Relaxed structures from a DFT study of SiH2(NHtBu)2 adsorbed on Si0.5Ge0.5(100)-(2×1), with one Cl on each dimer atom

They can include metastable forms and reference structures, such as a clean host or a free molecule. Learned potentials proposed many of the starting structures, and made any amorphous part.

A slab (C8Cl16Ge56H54N2Si57), relaxed in r2SCAN+rVV10 with the first 64 atoms held:
193
Lattice="15.6507 0 0 0 15.6507 0 0 0 35" pbc="T T F"
H 3.107 1.948 5.04
H 12.512 1.946 5.008
H 0.803 1.963 5.042
H 4.72 1.97 5.039
H 7.02 1.961 5.039
H 8.599 1.957 5.013
H 10.968 1.97 5.013
H 14.876 1.956 5.012
H 0.782 5.863 5
H 3.145 5.868 5.019
H 4.719 5.871 5.035
H 7.013 5.864 5.027
H 8.603 5.864 5.006
H 10.963 5.868 5.009
H 12.541 5.868 5.04
H 14.838 5.865 5.027
H 0.774 9.782 5.013
H 3.142 9.795 5.013
H 4.686 9.771 5.008
H 7.051 9.782 5.012
H 8.629 9.788 5.042
H 10.932 9.774 5.04
H 12.545 9.795 5.039
H 14.845 9.786 5.039
H 0.778 13.689 5.006
H 3.138 13.694 5.009
H 4.716 13.693 5.04
H 7.013 13.69 5.027
H 8.608 13.689 5
H 10.97 13.694 5.019
H 12.544 13.696 5.035
H 14.838 13.69 5.027
Si 1.956 1.956 5.954
Si 5.869 1.956 5.954
Ge 9.782 1.956 5.954
Ge 13.694 1.956 5.954
Ge 1.956 5.869 5.954
Si 5.869 5.869 5.954
Ge 9.782 5.869 5.954
Si 13.694 5.869 5.954
Ge 1.956 9.782 5.954
Ge 5.869 9.782 5.954
Si 9.782 9.782 5.954
Si 13.694 9.782 5.954
Ge 1.956 13.694 5.954
Si 5.869 13.694 5.954
Ge 9.782 13.694 5.954
Si 13.694 13.694 5.954
Ge 1.956 0 7.337
Si 5.869 0 7.337
Si 9.782 0 7.337
Si 13.694 0 7.337
Si 1.956 3.913 7.337
Ge 5.869 3.913 7.337
Ge 9.782 3.913 7.337
Ge 13.694 3.913 7.337
Si 1.956 7.825 7.337
Si 5.869 7.825 7.337
Ge 9.782 7.825 7.337
Si 13.694 7.825 7.337
Ge 1.956 11.738 7.337
Ge 5.869 11.738 7.337
Si 9.782 11.738 7.337
Ge 13.694 11.738 7.337
Ge 7.823 0.003 8.719
Ge 0.023 3.916 8.736
Si 11.742 3.935 8.71
Si 3.893 3.96 8.698
Si 3.916 7.77 8.668
Si 11.766 7.796 8.682
Ge 15.648 7.829 8.717
Ge 7.849 11.742 8.738
Si 3.918 11.761 8.71
Si 11.718 11.785 8.699
Si 3.942 15.621 8.682
Si 11.739 15.593 8.667
Ge 7.82 3.952 8.781
Ge 7.793 7.795 8.759
Ge 15.644 11.777 8.78
Ge 15.618 15.62 8.757
Ge 11.76 1.929 9.985
Ge 3.944 1.953 9.987
Ge 3.941 9.758 9.986
Ge 11.768 9.778 9.989
Si 7.799 1.962 10.065
Si 15.625 1.954 10.059
Si 3.944 5.875 10.121
Si 7.801 9.78 10.063
Si 15.626 9.787 10.062
Si 11.766 13.699 10.122
Si 7.79 5.879 10.22
Ge 11.758 5.875 10.156
Ge 15.637 5.875 10.208
Ge 3.935 13.7 10.157
Ge 7.811 13.7 10.212
Si 15.616 13.704 10.218
Ge 1.951 1.93 11.365
Si 5.876 1.939 11.38
Ge 9.772 1.954 11.371
Si 13.695 1.961 11.372
Ge 1.951 9.782 11.365
Si 5.875 9.791 11.38
Ge 9.777 9.756 11.371
Si 13.703 9.762 11.377
Ge 2.014 5.875 11.587
Si 5.844 5.895 11.57
Ge 9.76 5.901 11.618
Si 13.685 5.87 11.627
Ge 1.936 13.726 11.615
Si 5.86 13.693 11.634
Ge 9.838 13.697 11.594
Si 13.669 13.718 11.567
Si 13.717 0.096 12.827
Si 13.66 3.819 12.834
Si 5.894 7.923 12.83
Si 1.934 0.102 12.898
Si 5.88 0.089 12.853
Ge 9.769 0.086 12.938
Ge 1.99 3.819 12.912
Ge 5.832 3.838 12.87
Ge 9.818 3.831 12.931
Ge 1.948 7.914 12.928
Si 9.759 7.927 12.904
Si 13.708 7.912 12.85
Si 5.841 11.645 12.852
Ge 9.812 11.642 12.922
Ge 1.996 11.656 12.927
Ge 13.66 11.661 12.864
Ge 3.917 0.734 14.097
Si 7.777 0.668 14.129
Si 15.635 0.667 14.076
Ge 11.796 0.771 14.118
Ge 7.81 3.137 14.138
Ge 15.604 3.135 14.063
Si 11.792 3.232 14.132
Si 7.809 8.49 14.086
Si 15.609 8.496 14.118
Ge 3.969 8.592 14.121
Ge 11.748 8.557 14.097
Ge 7.783 10.962 14.098
Ge 15.639 10.964 14.131
Si 3.965 11.054 14.134
Si 3.918 3.196 14.158
Si 11.751 11.017 14.153
Cl 7.786 7.766 16.001
Cl 15.602 7.786 16.035
Cl 7.745 15.601 16.045
Cl 15.617 15.63 16.007
Cl 11.835 0.028 16.148
Cl 15.535 3.835 16.112
Cl 3.91 3.883 16.085
Cl 11.822 3.943 16.05
Cl 3.983 7.837 16.144
Cl 11.785 7.79 16.122
Cl 7.767 11.665 16.143
Cl 11.776 11.698 16.081
Cl 3.981 11.763 16.052
Cl 3.931 15.609 16.116
Cl 7.782 3.838 16.182
Cl 15.615 11.664 16.176
H 1.941 1.802 17.898
H 1.53 4.098 18.044
H 14.72 5.896 17.985
H 13.006 5.892 18.382
H 1.569 6.601 18.438
H 3.391 2.202 18.829
C 13.999 5.649 18.766
C 2.349 1.885 18.909
H 15.288 2.312 18.855
N 1.599 4.188 19.047
H 14.05 4.576 18.95
H 14.899 8.233 18.985
H 2.318 0.893 19.363
H 13.169 8.199 19.362
C 1.54 2.888 19.729
Si 1.408 5.772 19.667
C 14.163 7.941 19.737
C 0.091 2.397 19.845
C 14.272 6.442 20.04
H 0.047 1.417 20.327
H 15.154 3.101 20.436
N 15.617 6.12 20.541
H 14.35 8.528 20.639
H 2.459 6.104 20.663
H 12.236 6.295 20.783
C 2.143 3.027 21.124
H 3.175 3.378 21.065
C 13.251 6.057 21.109
H 13.309 4.989 21.323
H 0.124 6.529 21.453
H 2.129 2.064 21.637
H 1.571 3.735 21.728
H 13.442 6.602 22.038

A slab (C8Cl16Ge56H54N2Si57), relaxed in r2SCAN+rVV10 with the first 64 atoms held:
193
Lattice="15.6507 0 0 0 15.6507 0 0 0 35" pbc="T T F"
H 3.107 1.948 5.04
H 12.512 1.946 5.008
H 0.803 1.963 5.042
H 4.72 1.97 5.039
H 7.02 1.961 5.039
H 8.599 1.957 5.013
H 10.968 1.97 5.013
H 14.876 1.956 5.012
H 0.782 5.863 5
H 3.145 5.868 5.019
H 4.719 5.871 5.035
H 7.013 5.864 5.027
H 8.603 5.864 5.006
H 10.963 5.868 5.009
H 12.541 5.868 5.04
H 14.838 5.865 5.027
H 0.774 9.782 5.013
H 3.142 9.795 5.013
H 4.686 9.771 5.008
H 7.051 9.782 5.012
H 8.629 9.788 5.042
H 10.932 9.774 5.04
H 12.545 9.795 5.039
H 14.845 9.786 5.039
H 0.778 13.689 5.006
H 3.138 13.694 5.009
H 4.716 13.693 5.04
H 7.013 13.69 5.027
H 8.608 13.689 5
H 10.97 13.694 5.019
H 12.544 13.696 5.035
H 14.838 13.69 5.027
Si 1.956 1.956 5.954
Si 5.869 1.956 5.954
Ge 9.782 1.956 5.954
Ge 13.694 1.956 5.954
Ge 1.956 5.869 5.954
Si 5.869 5.869 5.954
Ge 9.782 5.869 5.954
Si 13.694 5.869 5.954
Ge 1.956 9.782 5.954
Ge 5.869 9.782 5.954
Si 9.782 9.782 5.954
Si 13.694 9.782 5.954
Ge 1.956 13.694 5.954
Si 5.869 13.694 5.954
Ge 9.782 13.694 5.954
Si 13.694 13.694 5.954
Ge 1.956 0 7.337
Si 5.869 0 7.337
Si 9.782 0 7.337
Si 13.694 0 7.337
Si 1.956 3.913 7.337
Ge 5.869 3.913 7.337
Ge 9.782 3.913 7.337
Ge 13.694 3.913 7.337
Si 1.956 7.825 7.337
Si 5.869 7.825 7.337
Ge 9.782 7.825 7.337
Si 13.694 7.825 7.337
Ge 1.956 11.738 7.337
Ge 5.869 11.738 7.337
Si 9.782 11.738 7.337
Ge 13.694 11.738 7.337
Ge 7.823 0.003 8.717
Ge 0.023 3.917 8.737
Si 11.743 3.935 8.71
Si 3.893 3.96 8.698
Si 3.915 7.769 8.668
Si 11.767 7.795 8.682
Ge 15.648 7.828 8.718
Ge 7.849 11.742 8.736
Si 3.917 11.76 8.71
Si 11.719 11.786 8.698
Si 3.941 15.621 8.681
Si 11.741 15.595 8.668
Ge 7.82 3.951 8.78
Ge 7.793 7.795 8.757
Ge 15.645 11.777 8.781
Ge 15.618 15.621 8.758
Ge 11.764 1.931 9.988
Ge 3.942 1.953 9.987
Ge 3.939 9.756 9.988
Ge 11.771 9.778 9.986
Si 7.8 1.961 10.062
Si 15.625 1.956 10.061
Si 3.942 5.874 10.122
Si 7.8 9.78 10.058
Si 15.627 9.787 10.064
Si 11.768 13.7 10.121
Si 7.79 5.879 10.216
Ge 11.76 5.874 10.157
Ge 15.637 5.875 10.211
Ge 3.934 13.699 10.157
Ge 7.811 13.7 10.209
Si 15.616 13.705 10.218
Ge 1.95 1.932 11.367
Si 5.876 1.936 11.376
Ge 9.774 1.953 11.367
Si 13.699 1.966 11.379
Ge 1.949 9.779 11.371
Si 5.875 9.79 11.377
Ge 9.777 9.757 11.361
Si 13.703 9.764 11.379
Ge 2.013 5.872 11.593
Si 5.845 5.894 11.567
Ge 9.759 5.899 11.613
Si 13.686 5.867 11.632
Ge 1.934 13.726 11.616
Si 5.86 13.693 11.63
Ge 9.839 13.698 11.589
Si 13.67 13.72 11.569
Si 5.88 0.086 12.849
Si 13.719 0.099 12.828
Si 5.895 7.923 12.828
Si 5.843 11.646 12.847
Si 1.932 0.103 12.898
Ge 9.77 0.085 12.934
Ge 1.986 3.817 12.921
Ge 5.833 3.835 12.861
Ge 9.817 3.829 12.926
Si 13.666 3.821 12.851
Ge 1.944 7.911 12.939
Si 9.754 7.928 12.892
Si 13.707 7.912 12.851
Ge 9.812 11.642 12.912
Ge 1.994 11.656 12.929
Ge 13.659 11.663 12.868
Ge 3.918 0.732 14.093
Si 7.778 0.665 14.124
Si 15.635 0.665 14.083
Ge 11.795 0.77 14.117
Ge 7.809 3.132 14.128
Ge 15.607 3.137 14.096
Si 11.788 3.232 14.132
Si 7.81 8.493 14.082
Si 15.603 8.494 14.129
Ge 3.973 8.595 14.117
Ge 11.739 8.562 14.081
Ge 7.785 10.965 14.09
Ge 15.638 10.963 14.136
Si 3.967 11.058 14.131
Si 3.924 3.192 14.151
Si 11.745 11.019 14.15
Cl 7.812 7.772 16
Cl 15.568 7.776 16.045
Cl 3.995 11.77 16.048
Cl 7.746 15.601 16.041
Cl 15.613 15.591 15.998
Cl 11.827 0.022 16.145
Cl 15.588 3.84 16.142
Cl 3.951 3.878 16.077
Cl 11.798 3.945 16.051
Cl 4.024 7.845 16.146
Cl 11.747 7.798 16.112
Cl 7.793 11.68 16.129
Cl 11.758 11.681 16.084
Cl 3.93 15.611 16.114
Cl 7.791 3.834 16.171
Cl 15.616 11.663 16.181
H 9.852 5.924 17.607
H 6.772 9.587 18.09
H 9.776 8.281 18.241
H 5.047 9.892 18.272
H 8.334 5.678 18.48
C 9.421 5.692 18.585
H 11.857 6.938 18.843
C 6.014 9.979 18.771
H 9.756 4.692 18.872
H 6.227 11.036 18.945
H 6.456 7.309 19.137
H 9.012 10.529 19.1
N 9.396 8.06 19.153
H 4.718 7.616 19.318
C 9.838 6.737 19.619
C 11.361 6.715 19.791
C 5.694 7.729 19.797
H 11.706 5.736 20.132
C 5.999 9.205 20.085
Si 8.875 9.417 20.075
H 11.672 7.467 20.52
H 3.934 9.686 20.552
H 5.686 7.15 20.725
N 7.3 9.359 20.749
H 8.088 6.434 20.865
C 9.174 6.418 20.957
C 4.923 9.781 21.004
H 5.118 10.836 21.204
H 9.481 5.427 21.296
H 9.717 9.662 21.278
H 9.467 7.137 21.726
H 7.253 9.153 21.736
H 4.907 9.247 21.959
